Relaxed surfaces of BaB4N5H (Pnma)

Miller indices refer to the conventional cell with roughly a = 4.4 Å, b = 4.6 Å, c = 28.4 Å. A slab's termination, or an adsorbate's site, needn't be the most stable one. Unless it was free, the lattice is the bulk crystal's, which may come from another functional.

A (011) slab (48 B, 12 Ba, 12 H and 60 N atoms), relaxed in PBEsol with the first 44 atoms held:
132
Lattice="4.3893 0 0 0 28.7158 0 0 0 27.4053" pbc="T T F"
Ba 3.379 3.34 12.366
Ba 3.205 17.698 12.366
H 2.236 0.451 12.827
N 3.267 0.644 12.796
H 4.348 14.809 12.827
N 3.316 15.002 12.796
N 1.335 13.613 13.017
B 2.765 13.664 13.009
N 0.86 27.971 13.017
B 3.819 28.022 13.009
B 0.614 12.397 13.211
N 3.539 12.419 13.208
B 1.58 26.755 13.211
N 3.045 26.777 13.208
N 1.343 11.154 13.409
B 2.802 11.177 13.406
N 0.852 25.512 13.409
B 3.782 25.535 13.406
B 0.607 9.924 13.606
N 3.537 9.941 13.603
B 1.588 24.282 13.606
N 3.047 24.298 13.603
N 1.343 8.691 13.802
B 2.802 8.707 13.8
N 0.852 23.048 13.802
B 3.782 23.065 13.8
B 0.607 7.454 14
N 3.537 7.477 13.996
B 1.587 21.812 14
N 3.047 21.835 13.996
N 1.344 6.212 14.198
B 2.809 6.234 14.194
N 0.851 20.57 14.198
B 3.775 20.592 14.194
B 0.57 4.967 14.396
N 3.529 5.018 14.388
B 1.624 19.325 14.396
N 3.055 19.376 14.388
N 1.122 3.629 14.609
H 2.154 3.822 14.579
N 1.073 17.987 14.609
H 0.041 18.18 14.579
Ba 1.011 0.933 15.039
Ba 1.184 15.291 15.039
Ba 3.468 2.284 8.04
Ba 3.116 16.642 8.04
B 0.546 11.685 8.539
N 3.466 11.688 8.529
N 1.265 12.909 8.534
B 2.686 12.957 8.536
H 4.332 13.996 8.454
B 1.649 26.043 8.539
N 3.118 26.046 8.529
N 0.929 27.266 8.534
B 3.898 27.315 8.536
H 2.252 28.354 8.454
N 1.274 10.409 8.622
B 2.735 10.442 8.633
N 0.92 24.767 8.622
B 3.849 24.8 8.633
N 3.322 14.28 8.702
N 3.262 28.638 8.702
B 0.543 9.181 8.803
N 3.472 9.182 8.794
B 1.651 23.539 8.803
N 3.112 23.54 8.794
N 1.279 7.935 9.018
B 2.74 7.956 9.018
N 0.915 22.293 9.018
B 3.843 22.314 9.018
B 0.548 6.71 9.267
N 3.475 6.717 9.254
B 1.647 21.068 9.267
N 3.108 21.075 9.254
N 1.283 5.467 9.508
B 2.75 5.484 9.52
N 0.911 19.825 9.508
B 3.834 19.842 9.52
B 0.511 4.227 9.718
B 1.684 18.584 9.718
N 1.086 2.874 9.805
N 3.47 4.268 9.789
N 1.109 17.232 9.805
N 3.114 18.626 9.789
H 2.105 3.125 9.906
H 0.09 17.483 9.906
Ba 1.071 0.103 10.534
Ba 1.123 14.461 10.534
Ba 3.318 4.17 16.871
Ba 3.266 18.528 16.871
H 2.284 1.148 17.5
H 4.3 15.506 17.5
N 0.919 0.005 17.617
N 3.303 1.399 17.6
N 1.276 14.363 17.617
N 3.281 15.757 17.6
B 3.879 0.047 17.688
B 2.705 14.405 17.688
B 0.555 13.147 17.885
N 3.478 13.164 17.898
B 1.639 27.505 17.885
N 3.106 27.522 17.898
B 2.742 11.921 18.139
B 3.842 26.279 18.139
N 1.281 11.914 18.151
N 0.914 26.272 18.151
B 0.546 10.675 18.387
N 3.474 10.696 18.387
B 1.649 25.033 18.387
N 3.11 25.054 18.387
N 1.277 9.449 18.611
B 2.738 9.45 18.602
N 0.918 23.807 18.611
B 3.846 23.808 18.602
N 1.127 4.351 18.703
N 1.068 18.709 18.703
B 0.54 8.189 18.772
N 3.469 8.222 18.784
B 1.654 22.547 18.772
N 3.115 22.58 18.784
B 0.491 5.674 18.869
N 3.46 5.723 18.871
N 1.271 6.944 18.877
B 2.74 6.946 18.866
B 1.703 20.032 18.869
N 3.124 20.08 18.871
N 0.923 21.301 18.877
B 3.844 21.304 18.866
H 2.138 4.635 18.952
H 0.057 18.993 18.952
Ba 0.921 1.989 19.365
Ba 1.274 16.347 19.365

A (001) slab (16 B, 4 Ba, 4 H and 20 N atoms), relaxed in PBEsol:
44
Lattice="4.3893 0 0 0 4.5223 0 0 0 41.495" pbc="T T F"
N 3.277 1.131 7.887
H 4.309 1.131 8.002
Ba 1.272 3.392 7.969
B 2.768 1.131 9.249
N 1.329 1.131 9.303
B 0.608 1.131 10.537
N 3.535 1.131 10.516
N 1.338 1.131 11.795
B 2.798 1.131 11.772
B 0.602 1.131 13.041
N 3.532 1.131 13.025
N 1.338 1.131 14.29
B 2.797 1.131 14.274
B 0.602 1.131 15.543
N 3.532 1.131 15.519
N 1.339 1.131 16.8
B 2.804 1.131 16.778
N 3.524 1.131 18.01
B 0.565 1.131 18.062
H 2.149 1.131 19.217
Ba 3.373 3.392 19.349
N 1.117 1.131 19.416
Ba 1.016 1.131 22.146
N 3.272 3.392 22.079
H 2.24 3.392 22.278
B 3.824 3.392 23.433
N 0.865 3.392 23.485
B 1.586 3.392 24.717
N 3.05 3.392 24.695
N 0.857 3.392 25.976
B 3.787 3.392 25.952
B 1.593 3.392 27.221
N 3.052 3.392 27.205
N 0.857 3.392 28.47
B 3.787 3.392 28.454
B 1.592 3.392 29.723
N 3.051 3.392 29.7
N 0.854 3.392 30.979
B 3.781 3.392 30.958
B 1.621 3.392 32.246
N 3.06 3.392 32.192
Ba 3.117 1.131 33.526
H 0.08 3.392 33.493
N 1.112 3.392 33.608

A (113) slab (64 B, 16 Ba, 16 H and 80 N atoms), relaxed in PBEsol with the first 68 atoms held:
176
Lattice="6.3022 0 0 2.8689 29.8903 0 0 0 27.5957" pbc="T T F"
B 3.629 15.833 11.735
B 4.548 8.793 11.814
Ba 1.824 10.153 11.802
N 3.127 14.501 11.837
N 4.932 10.203 11.866
Ba 3.138 25.059 11.921
N 6.332 25.137 11.9
N 3.557 6.058 11.978
B 3.045 4.71 12.085
H 3.934 28.093 12.067
B 5.157 22.252 12.214
N 2.029 2.028 12.295
N 4.65 20.892 12.312
B 1.521 0.668 12.393
B 3.634 18.211 12.522
H 5.613 24.717 12.54
N 3.121 16.862 12.629
N 1.747 12.718 12.741
N 3.215 27.674 12.708
Ba 6.41 27.752 12.687
N 3.552 8.419 12.771
Ba 4.854 12.768 12.805
B 2.131 14.128 12.794
B 3.05 7.088 12.872
N 2.029 4.395 13.084
N 4.655 23.257 13.094
B 1.516 3.043 13.19
B 3.634 20.584 13.313
N 0.501 0.315 13.383
N 3.121 19.229 13.418
H 7.33 12.669 13.506
B 2.831 28.834 13.512
B 2.105 16.509 13.615
N 1.592 15.149 13.719
N 2.03 6.776 13.876
B 1.516 5.416 13.98
H 2.594 9.256 14.09
B 3.659 22.981 14.084
N 0.5 2.696 14.178
N 3.12 21.61 14.212
B 6.29 1.341 14.283
B 2.105 18.882 14.406
N 7.895 17.53 14.512
N 8.137 28.558 14.502
B 6.874 14.837 14.723
B 1.491 7.797 14.802
Ba 5.069 9.157 14.791
N 6.372 13.505 14.825
N 1.875 9.207 14.854
N 3.275 24.141 14.888
Ba 6.383 24.063 14.909
N 0.5 5.063 14.966
B 6.29 3.714 15.074
H 7.179 27.098 15.055
B 2.1 21.256 15.203
N 5.274 1.033 15.283
N 7.895 19.897 15.3
B 7.635 29.563 15.381
B 6.879 17.215 15.51
H 2.556 23.722 15.528
N 6.366 15.866 15.617
N 4.992 11.722 15.729
N 6.46 26.678 15.696
Ba 3.353 26.756 15.675
N 6.797 7.424 15.759
Ba 1.797 11.772 15.793
B 5.376 13.132 15.782
B 6.295 6.092 15.86
H 2.144 11.455 7.852
N 2.26 8.775 8.235
N 0.533 4.64 8.364
N 3.113 23.746 8.413
N 7.683 19.477 8.484
B 1.536 7.717 8.575
B 3.601 24.962 8.56
N 5.37 0.601 8.652
B 6.096 3.598 8.68
N 1.649 11.256 8.738
B 7.922 20.748 8.702
N 4.048 26.255 8.678
B 1.406 9.821 8.835
Ba 4.804 11.031 8.804
N 6.236 15.441 8.769
B 6.323 16.739 8.948
Ba 6.943 26.409 8.866
Ba 3.99 29.435 8.852
B 6.294 5.633 9.226
N 6.825 7.026 9.209
B 8.293 23.338 9.234
N 7.733 21.955 9.318
B 4.718 1.529 9.446
N 5.106 2.989 9.4
H 7.409 29.13 9.411
B 6.657 19.247 9.459
N 6.056 17.908 9.577
H 4.263 26.548 9.643
N 6.59 9.47 9.722
Ba 1.636 13.744 9.789
B 5.197 15.041 9.769
N 4.928 13.622 9.886
B 6.155 8.115 9.963
N 6.668 28.647 10.041
N 7.684 24.3 10.077
N 5.171 5.382 10.169
B 4.592 4.032 10.271
B 6.656 21.625 10.325
N 6.146 20.249 10.391
N 3.636 1.289 10.456
H 4.174 13.658 10.62
B 5.066 17.511 10.608
N 4.624 16.119 10.674
B 6.073 29.794 10.696
N 5.113 7.781 10.912
B 4.611 6.399 11.024
H 5.649 10.287 11.112
B 6.678 24.023 11.061
N 3.555 3.696 11.212
N 6.158 22.629 11.204
B 3.069 2.313 11.303
B 5.141 19.899 11.399
N 4.622 18.531 11.503
N 4.92 29.554 11.524
N 5.301 3.394 16.093
N 7.873 22.261 16.072
B 4.783 2.025 16.196
B 6.854 19.612 16.293
N 6.368 18.229 16.383
N 6.634 29.186 16.391
H 4.274 11.638 16.484
B 6.114 27.792 16.535
B 5.312 15.525 16.572
N 4.811 14.144 16.684
N 5.3 5.806 16.922
B 6.72 22.021 16.9
B 4.858 4.413 16.988
H 5.749 8.267 16.975
N 6.288 20.636 17.14
N 3.778 1.676 17.205
B 3.267 0.299 17.271
B 5.332 17.893 17.324
N 4.753 16.543 17.426
N 5.108 27.515 17.519
B 3.768 13.81 17.632
N 6.124 23.168 17.555
N 4.995 8.302 17.71
B 4.727 6.884 17.827
Ba 1.986 8.181 17.806
N 3.333 12.455 17.873
N 3.867 4.017 18.019
H 8.529 25.267 17.953
B 3.266 2.678 18.136
B 5.205 20.396 18.149
N 4.818 18.936 18.196
H 5.384 22.685 18.184
N 5.059 29.86 18.278
N 3.098 14.899 18.386
B 3.63 16.292 18.37
B 4.499 28.477 18.361
B 3.601 5.186 18.647
Ba 2.5 22.38 18.744
Ba 5.849 25.406 18.73
N 3.688 6.484 18.826
Ba 5.119 10.894 18.791
B 2.215 12.104 18.76
B 2.002 1.177 18.894
N 1.972 10.669 18.858
B 3.828 18.327 18.915
N 4.554 21.324 18.943
N 8.744 25.561 18.918
B 2.086 14.208 19.021
B 2.89 26.853 19.035
N 2.24 2.448 19.112
N 3.088 17.285 19.231
N 3.378 28.069 19.182
N 1.361 13.15 19.361
H 1.477 10.47 19.744

A (102) slab (48 B, 12 Ba, 12 H and 60 N atoms), relaxed in PBEsol with the first 46 atoms held:
132
Lattice="4.5223 0 0 0 29.6852 0 0 0 28.3547" pbc="T T F"
N 3.392 8.728 12.093
N 1.131 14.467 12.069
N 3.392 2.146 12.344
B 3.392 7.339 12.417
B 1.131 18.251 12.478
N 1.131 23.431 12.546
Ba 1.131 9.963 12.633
H 3.392 27.886 12.571
B 3.392 0.728 12.668
N 1.131 16.843 12.813
Ba 3.392 24.754 12.798
N 3.392 4.529 13.082
B 1.131 20.64 13.218
B 3.392 3.118 13.415
B 1.131 13.994 13.42
N 1.131 12.538 13.546
N 3.392 27.395 13.499
N 1.131 19.226 13.551
N 3.392 6.927 13.823
H 3.392 9.478 13.765
B 1.131 23.057 13.928
N 3.392 0.274 14.061
B 3.392 5.508 14.155
B 1.131 16.389 14.2
N 1.131 21.624 14.294
B 3.392 28.525 14.427
N 1.131 14.97 14.532
H 1.131 12.419 14.59
N 3.392 2.671 14.804
N 3.392 9.36 14.808
B 3.392 7.903 14.935
B 1.131 18.779 14.939
N 1.131 24.188 14.855
B 3.392 1.257 15.136
N 1.131 17.368 15.273
N 3.392 5.054 15.542
Ba 1.131 26.828 15.556
Ba 3.392 11.935 15.722
B 1.131 21.169 15.687
H 1.131 23.696 15.783
N 3.392 28.152 15.808
B 3.392 3.646 15.876
B 1.131 14.558 15.938
N 1.131 19.751 16.011
N 3.392 7.43 16.286
N 1.131 13.169 16.262
N 3.392 7.237 6.659
Ba 3.392 23.988 7.196
B 3.392 6.354 7.594
Ba 1.131 8.204 7.814
N 1.131 22.72 7.838
H 1.131 13.615 8.033
N 3.392 3.445 8.084
H 3.392 28.904 8.332
N 1.131 25.099 8.543
N 1.131 17.98 8.562
B 1.131 19.271 8.658
B 3.392 2.336 8.751
N 3.392 5.816 8.907
B 1.131 23.755 8.944
N 1.131 13.987 8.971
B 1.131 21.868 9.02
B 3.392 4.399 9.181
H 1.131 25.841 9.248
N 1.131 20.472 9.332
N 3.392 28.69 9.335
B 1.131 15.145 9.535
N 3.392 8.231 9.606
H 3.392 10.889 9.591
N 3.392 1.556 9.887
B 3.392 6.86 9.978
B 1.131 17.635 9.974
N 1.131 22.845 10.107
B 3.392 0.128 10.212
N 1.131 16.251 10.374
N 3.392 3.967 10.608
N 3.392 10.629 10.594
B 3.392 9.177 10.707
B 1.131 20.051 10.783
Ba 1.131 28.198 10.918
B 3.392 2.58 10.971
N 1.131 18.646 11.066
Ba 3.392 13.164 11.31
N 3.392 6.346 11.355
B 1.131 22.478 11.502
N 3.392 29.445 11.608
B 3.392 4.957 11.681
B 1.131 15.83 11.798
N 1.131 21.047 11.814
N 3.392 0.85 16.541
B 3.392 6.067 16.556
B 1.131 16.941 16.674
N 1.131 22.137 16.747
B 3.392 29.105 16.852
Ba 1.131 8.733 17.045
N 1.131 15.551 17
N 3.392 3.252 17.289
B 1.131 19.317 17.384
Ba 3.392 23.384 17.437
B 3.392 1.846 17.572
B 1.131 12.72 17.648
N 1.131 17.93 17.747
N 1.131 11.268 17.761
N 3.392 5.646 17.981
B 1.131 21.769 18.143
N 3.392 28.737 18.248
B 3.392 4.262 18.381
B 1.131 15.037 18.377
N 1.131 20.341 18.468
N 1.131 13.666 18.749
B 3.392 6.752 18.82
H 1.131 11.008 18.763
N 3.392 1.425 19.022
N 1.131 22.892 19.019
H 3.392 25.741 19.106
B 1.131 17.498 19.173
B 3.392 0.029 19.335
N 3.392 7.91 19.384
N 1.131 16.082 19.448
B 3.392 27.827 19.411
B 1.131 19.561 19.604
B 3.392 2.626 19.697
N 3.392 3.917 19.793
N 3.392 26.483 19.812
H 1.131 22.678 20.023
H 3.392 8.282 20.322
N 1.131 18.452 20.271
Ba 3.392 13.693 20.541
N 3.392 28.862 20.517
B 1.131 15.543 20.76
Ba 1.131 27.595 21.158
N 1.131 14.66 21.696

A (102) slab (80 B, 20 Ba, 20 H and 100 N atoms), relaxed in PBEsol with the first 46 atoms held:
220
Lattice="4.5223 0 0 0 29.6852 0 0 0 36.7407" pbc="T T F"
N 3.392 7.43 16.286
N 1.131 13.169 16.262
N 3.392 0.848 16.537
B 3.392 6.041 16.61
B 1.131 16.953 16.671
N 1.131 22.133 16.739
Ba 1.131 8.665 16.826
H 3.392 26.588 16.764
B 3.392 29.115 16.861
N 1.131 15.545 17.006
Ba 3.392 23.456 16.991
N 3.392 3.231 17.275
B 1.131 19.342 17.411
B 3.392 1.82 17.608
B 1.131 12.696 17.613
N 1.131 11.24 17.739
N 1.131 17.928 17.744
N 3.392 26.097 17.692
N 3.392 5.629 18.016
H 3.392 8.18 17.958
B 1.131 21.759 18.121
B 3.392 4.21 18.348
N 3.392 28.661 18.253
B 1.131 15.091 18.393
N 1.131 20.326 18.487
B 3.392 27.227 18.62
N 1.131 13.672 18.725
H 1.131 11.121 18.783
N 3.392 1.373 18.997
N 3.392 8.062 19.001
N 1.131 22.89 19.048
B 3.392 6.605 19.128
B 1.131 17.481 19.132
B 3.392 29.644 19.329
N 1.131 16.07 19.466
N 3.392 3.756 19.735
Ba 1.131 25.53 19.749
Ba 3.392 10.637 19.915
B 1.131 19.871 19.88
H 1.131 22.398 19.976
N 3.392 26.854 20.001
B 3.392 2.348 20.069
B 1.131 13.26 20.131
N 1.131 18.453 20.204
N 3.392 6.132 20.479
N 1.131 11.871 20.455
N 3.392 7.189 6.652
Ba 3.392 23.993 7.19
B 3.392 6.321 7.602
Ba 1.131 8.146 7.779
N 1.131 22.705 7.83
H 1.131 13.686 8.01
N 3.392 3.444 8.098
H 3.392 28.905 8.326
N 1.131 25.09 8.51
N 1.131 17.981 8.574
B 1.131 19.274 8.674
B 3.392 2.335 8.769
N 3.392 5.807 8.922
B 1.131 23.753 8.927
N 1.131 14.01 8.967
B 1.131 21.868 9.02
B 3.392 4.387 9.202
H 1.131 25.847 9.2
N 1.131 20.472 9.347
N 3.392 28.687 9.329
H 3.392 10.869 9.549
B 1.131 15.168 9.541
N 3.392 8.226 9.599
N 3.392 1.554 9.901
B 3.392 6.854 9.986
B 1.131 17.652 9.989
N 1.131 22.851 10.098
B 3.392 0.12 10.21
N 1.131 16.264 10.388
N 3.392 3.964 10.626
N 3.392 10.633 10.557
B 3.392 9.174 10.689
B 1.131 20.063 10.8
Ba 1.131 28.184 10.939
B 3.392 2.572 10.995
N 1.131 18.65 11.084
Ba 3.392 13.197 11.201
N 3.392 6.357 11.367
B 1.131 22.508 11.498
N 3.392 29.433 11.604
B 3.392 4.958 11.695
B 1.131 15.832 11.808
N 1.131 21.068 11.823
N 1.131 14.451 12.032
N 3.392 8.748 12.086
N 3.392 2.132 12.367
B 3.392 7.364 12.424
Ba 1.131 10.013 12.465
B 1.131 18.239 12.496
N 1.131 23.49 12.522
H 3.392 27.888 12.558
B 3.392 0.709 12.667
N 1.131 16.844 12.835
Ba 3.392 24.77 12.943
N 3.392 4.526 13.09
B 1.131 20.646 13.225
B 3.392 3.122 13.43
B 1.131 13.965 13.392
N 1.131 12.527 13.532
N 1.131 19.233 13.55
N 3.392 27.385 13.487
N 3.392 6.932 13.828
H 3.392 9.49 13.769
B 1.131 23.078 13.909
N 3.392 0.263 14.06
B 3.392 5.518 14.158
B 1.131 16.372 14.218
N 1.131 21.642 14.284
B 3.392 28.52 14.417
N 1.131 14.959 14.519
H 1.131 12.41 14.572
N 3.392 2.666 14.811
N 3.392 9.36 14.814
B 3.392 7.91 14.936
B 1.131 18.776 14.944
N 1.131 24.191 14.853
B 3.392 1.255 15.134
N 1.131 17.371 15.275
N 3.392 5.051 15.543
Ba 1.131 26.881 15.543
Ba 3.392 11.916 15.673
B 1.131 21.175 15.684
H 1.131 23.686 15.775
N 3.392 28.149 15.805
B 3.392 3.651 15.879
B 1.131 14.548 15.933
N 1.131 19.758 16.006
N 3.392 29.228 20.734
B 3.392 4.753 20.808
B 1.131 15.65 20.862
N 1.131 20.838 20.935
H 3.392 25.301 20.965
Ba 1.131 7.385 21.068
B 3.392 27.811 21.056
N 1.131 14.25 21.198
Ba 3.392 22.106 21.198
N 3.392 1.93 21.466
B 1.131 18.046 21.606
B 3.392 0.525 21.797
B 1.131 11.391 21.804
N 1.131 9.941 21.927
N 1.131 16.635 21.93
N 3.392 24.795 21.888
N 3.392 4.342 22.222
H 3.392 6.891 22.168
B 1.131 20.466 22.324
B 3.392 2.929 22.522
N 3.392 27.344 22.457
B 1.131 13.783 22.583
N 1.131 19.039 22.681
B 3.392 25.908 22.832
N 1.131 12.37 22.913
H 1.131 9.811 22.972
N 3.392 0.068 23.191
N 3.392 6.774 23.209
B 3.392 5.336 23.349
B 1.131 16.179 23.311
N 1.131 21.602 23.253
B 3.392 28.34 23.515
N 1.131 14.775 23.651
Ba 1.131 24.216 23.798
N 3.392 2.457 23.905
B 1.131 18.592 24.073
B 3.392 1.063 24.244
H 1.131 21.099 24.183
N 3.392 25.497 24.219
Ba 3.392 9.288 24.275
B 1.131 11.937 24.317
N 1.131 17.169 24.374
N 3.392 4.85 24.709
N 1.131 10.553 24.655
B 3.392 3.469 24.933
N 3.392 27.918 24.918
B 1.131 14.343 25.046
N 1.131 19.553 25.137
B 3.392 26.479 25.243
N 1.131 12.944 25.374
Ba 1.131 6.104 25.54
N 3.392 0.651 25.656
B 1.131 16.73 25.745
Ba 3.392 20.802 25.802
B 3.392 28.923 25.941
B 1.131 10.128 26.052
N 1.131 15.337 26.114
N 1.131 8.668 26.184
N 3.392 3.037 26.353
B 1.131 19.181 26.53
N 3.392 26.135 26.643
B 3.392 1.649 26.752
B 1.131 12.447 26.754
N 1.131 17.747 26.839
N 1.131 11.075 27.141
B 3.392 4.133 27.2
H 1.131 8.432 27.192
N 1.131 20.299 27.411
N 3.392 28.514 27.394
B 1.131 14.914 27.538
H 3.392 23.14 27.541
B 3.392 27.118 27.72
N 3.392 5.292 27.773
N 1.131 13.494 27.818
B 3.392 25.234 27.813
B 1.131 16.966 27.971
B 3.392 0.028 28.066
N 3.392 1.32 28.167
N 3.392 23.896 28.23
H 1.131 20.081 28.414
N 1.131 15.857 28.643
H 3.392 5.615 28.731
N 3.392 26.281 28.911
Ba 3.392 11.155 28.962
B 1.131 12.98 29.138
Ba 1.131 24.993 29.551
N 1.131 12.112 30.088

A (010) slab (48 B, 12 Ba, 12 H and 60 N atoms), relaxed in PBEsol with the first 44 atoms held:
132
Lattice="4.3893 0 0 0 28.3575 0 0 0 27.1058" pbc="T T F"
N 1.122 1.331 12.422
H 2.154 1.527 12.422
B 0.57 2.686 12.422
N 3.529 2.737 12.422
N 1.344 3.947 12.422
B 2.809 3.969 12.422
B 0.607 5.204 12.422
N 3.537 5.228 12.422
N 1.343 6.456 12.422
B 2.802 6.473 12.422
B 0.607 7.706 12.422
N 3.537 7.722 12.422
N 1.343 8.951 12.422
B 2.802 8.975 12.422
B 0.614 10.21 12.422
N 3.539 10.232 12.422
N 1.335 11.441 12.422
B 2.765 11.493 12.422
H 4.348 12.652 12.422
N 3.316 12.848 12.422
Ba 3.205 15.577 12.422
Ba 1.011 26.959 12.422
Ba 3.379 1.399 14.684
Ba 1.184 12.78 14.684
N 1.073 15.51 14.684
H 0.041 15.705 14.684
B 1.624 16.864 14.684
N 3.055 16.916 14.684
N 0.851 18.125 14.684
B 3.775 18.147 14.684
B 1.587 19.383 14.684
N 3.047 19.406 14.684
N 0.852 20.635 14.684
B 3.782 20.652 14.684
B 1.588 21.884 14.684
N 3.047 21.901 14.684
N 0.852 23.13 14.684
B 3.782 23.153 14.684
B 1.58 24.389 14.684
N 3.045 24.411 14.684
N 0.86 25.62 14.684
B 3.819 25.672 14.684
H 2.236 26.831 14.684
N 3.267 27.026 14.684
B 0.486 5.195 7.44
N 3.415 5.216 7.424
N 1.221 6.455 7.356
B 2.682 6.466 7.365
B 0.487 7.712 7.365
N 3.415 7.724 7.356
N 1.22 8.963 7.424
B 2.681 8.984 7.44
N 1.219 3.944 7.588
B 2.688 3.954 7.595
B 0.494 10.225 7.595
N 3.414 10.235 7.588
B 0.442 2.707 7.841
N 3.409 2.744 7.832
N 1.214 11.435 7.832
B 2.636 11.472 7.841
H 2.097 1.681 7.958
H 4.292 12.497 7.958
Ba 3.045 15.156 7.961
Ba 0.85 27.38 7.961
N 1.085 1.435 8.261
N 3.28 12.744 8.261
N 1.051 15.512 9.785
N 3.245 27.024 9.785
H 0.032 15.739 9.923
B 1.631 16.85 9.947
B 3.826 25.686 9.947
H 2.226 26.797 9.923
N 3.061 16.886 10.007
N 0.857 18.116 10.007
B 3.779 18.124 10.011
B 1.591 19.375 10.033
N 3.053 19.394 10.022
N 0.857 20.635 10.038
B 3.786 20.646 10.04
B 1.591 21.89 10.04
N 3.052 21.901 10.038
N 0.858 23.142 10.022
B 3.786 23.161 10.033
B 1.585 24.412 10.011
N 3.052 24.42 10.007
N 0.866 25.651 10.007
Ba 3.278 1.568 10.069
Ba 1.084 12.611 10.069
Ba 3.306 15.746 17.037
Ba 1.111 26.79 17.037
N 3.523 2.707 17.099
N 1.337 3.937 17.099
B 2.805 3.945 17.095
B 0.603 5.197 17.073
N 3.531 5.215 17.083
N 1.337 6.456 17.068
B 2.798 6.467 17.066
B 0.603 7.712 17.066
N 3.532 7.723 17.068
N 1.337 8.964 17.083
B 2.798 8.982 17.073
B 0.61 10.234 17.095
N 3.532 10.241 17.099
N 1.329 11.472 17.099
H 2.163 1.56 17.183
B 0.564 2.672 17.159
B 2.758 11.507 17.159
H 4.357 12.619 17.183
N 1.144 1.333 17.321
N 3.339 12.846 17.321
N 1.109 15.614 18.845
N 3.304 26.922 18.845
Ba 3.539 0.977 19.145
Ba 1.345 13.201 19.145
H 0.098 15.86 19.148
H 2.292 26.676 19.148
B 1.753 16.886 19.265
N 3.175 16.923 19.274
N 0.98 25.613 19.274
B 3.948 25.65 19.265
N 0.975 18.123 19.518
B 3.896 18.133 19.511
B 1.701 24.404 19.511
N 3.17 24.413 19.518
B 1.708 19.373 19.665
N 3.169 19.394 19.682
N 0.974 20.633 19.75
B 3.902 20.645 19.74
B 1.707 21.891 19.74
N 3.169 21.903 19.75
N 0.975 23.142 19.682
B 3.903 23.163 19.665

A (103) slab (48 B, 12 Ba, 12 H and 60 N atoms), relaxed in PBEsol with the first 46 atoms held:
132
Lattice="4.5223 0 0 0 31.2656 0 0 0 27.6277" pbc="T T F"
N 3.392 25.992 11.766
N 1.131 19.902 11.881
B 3.392 4.194 12.166
N 3.392 5.655 12.236
B 1.131 17.047 12.173
N 1.131 15.601 12.312
Ba 3.392 21.18 12.308
N 3.392 1.29 12.385
H 1.131 8.716 12.429
H 3.392 24.314 12.503
B 3.392 31.116 12.528
B 1.131 12.703 12.575
N 1.131 11.252 12.714
N 3.392 28.254 12.807
B 3.392 26.805 12.938
B 1.131 19.347 13.2
N 3.392 3.545 13.441
N 1.131 17.877 13.371
N 3.392 23.703 13.357
Ba 3.392 8.084 13.486
B 3.392 2.125 13.576
B 1.131 14.972 13.629
N 1.131 13.529 13.77
N 3.392 30.516 13.858
B 3.392 29.074 13.999
Ba 1.131 4.696 14.141
B 1.131 10.655 14.052
N 1.131 9.235 14.187
N 1.131 20.343 14.271
N 3.392 26.168 14.257
B 3.392 24.699 14.428
B 1.131 17.24 14.69
N 1.131 15.791 14.82
N 3.392 1.528 14.914
B 3.392 0.077 15.052
B 1.131 12.93 15.1
H 1.131 19.731 15.124
H 3.392 4.064 15.199
N 1.131 11.49 15.243
Ba 1.131 22.866 15.32
N 3.392 28.444 15.315
N 1.131 7.125 15.392
B 1.131 8.585 15.462
B 3.392 26.998 15.455
N 3.392 24.143 15.747
N 1.131 18.054 15.862
N 1.131 21.737 7.752
Ba 3.392 22.898 8.063
N 3.392 3.134 8.333
Ba 3.392 10.282 8.291
N 1.131 17.376 8.284
N 3.392 7.869 8.384
H 3.392 26.025 8.443
B 1.131 18.665 8.54
B 3.392 6.561 8.581
N 1.131 13.006 8.663
N 3.392 30.115 8.772
B 3.392 1.944 8.851
B 1.131 14.296 8.952
B 1.131 21.256 9.069
N 3.392 5.437 9.329
B 3.392 28.916 9.283
H 1.131 10.441 9.442
N 1.131 19.748 9.381
N 3.392 25.557 9.361
B 3.392 3.997 9.482
B 1.131 16.829 9.598
N 1.131 15.362 9.805
N 3.392 1.077 9.92
B 1.131 12.502 10.035
B 3.392 30.888 9.983
Ba 1.131 6.73 10.165
N 1.131 11.087 10.241
N 1.131 22.193 10.203
N 3.392 27.99 10.293
B 3.392 26.504 10.429
B 1.131 19.096 10.729
N 1.131 17.626 10.831
N 3.392 3.414 10.899
H 1.131 21.566 11.042
B 3.392 1.959 11.096
Ba 1.131 24.691 11.072
H 3.392 5.929 11.23
B 1.131 14.766 11.157
N 1.131 13.32 11.252
N 3.392 30.289 11.338
N 1.131 8.972 11.429
B 1.131 10.386 11.519
B 3.392 28.849 11.503
B 3.392 2.394 16.109
B 1.131 15.197 16.124
N 3.392 3.807 16.199
N 1.131 13.756 16.29
H 1.131 6.851 16.398
N 3.392 30.726 16.376
B 1.131 10.821 16.532
B 3.392 29.28 16.471
Ba 3.392 19.354 16.556
H 3.392 22.479 16.585
N 1.131 9.366 16.728
N 3.392 26.419 16.797
B 3.392 24.95 16.899
B 1.131 17.541 17.199
N 1.131 16.055 17.335
N 3.392 1.693 17.387
N 3.392 21.853 17.425
Ba 3.392 6.05 17.463
B 3.392 0.277 17.593
B 1.131 13.157 17.645
N 1.131 11.703 17.708
N 3.392 28.683 17.823
B 3.392 27.217 18.029
B 1.131 8.782 18.145
H 3.392 2.339 18.186
N 3.392 24.297 18.247
N 1.131 7.342 18.299
B 1.131 15.129 18.345
N 1.131 18.489 18.267
B 3.392 22.79 18.558
B 3.392 29.749 18.676
B 1.131 10.836 18.777
N 1.131 13.93 18.855
B 1.131 6.218 19.047
N 3.392 31.039 18.965
B 3.392 25.38 19.087
N 1.131 4.911 19.243
H 1.131 18.021 19.185
Ba 1.131 2.497 19.337
N 1.131 9.646 19.295
N 3.392 26.669 19.344
Ba 1.131 21.148 19.565
N 3.392 22.309 19.876
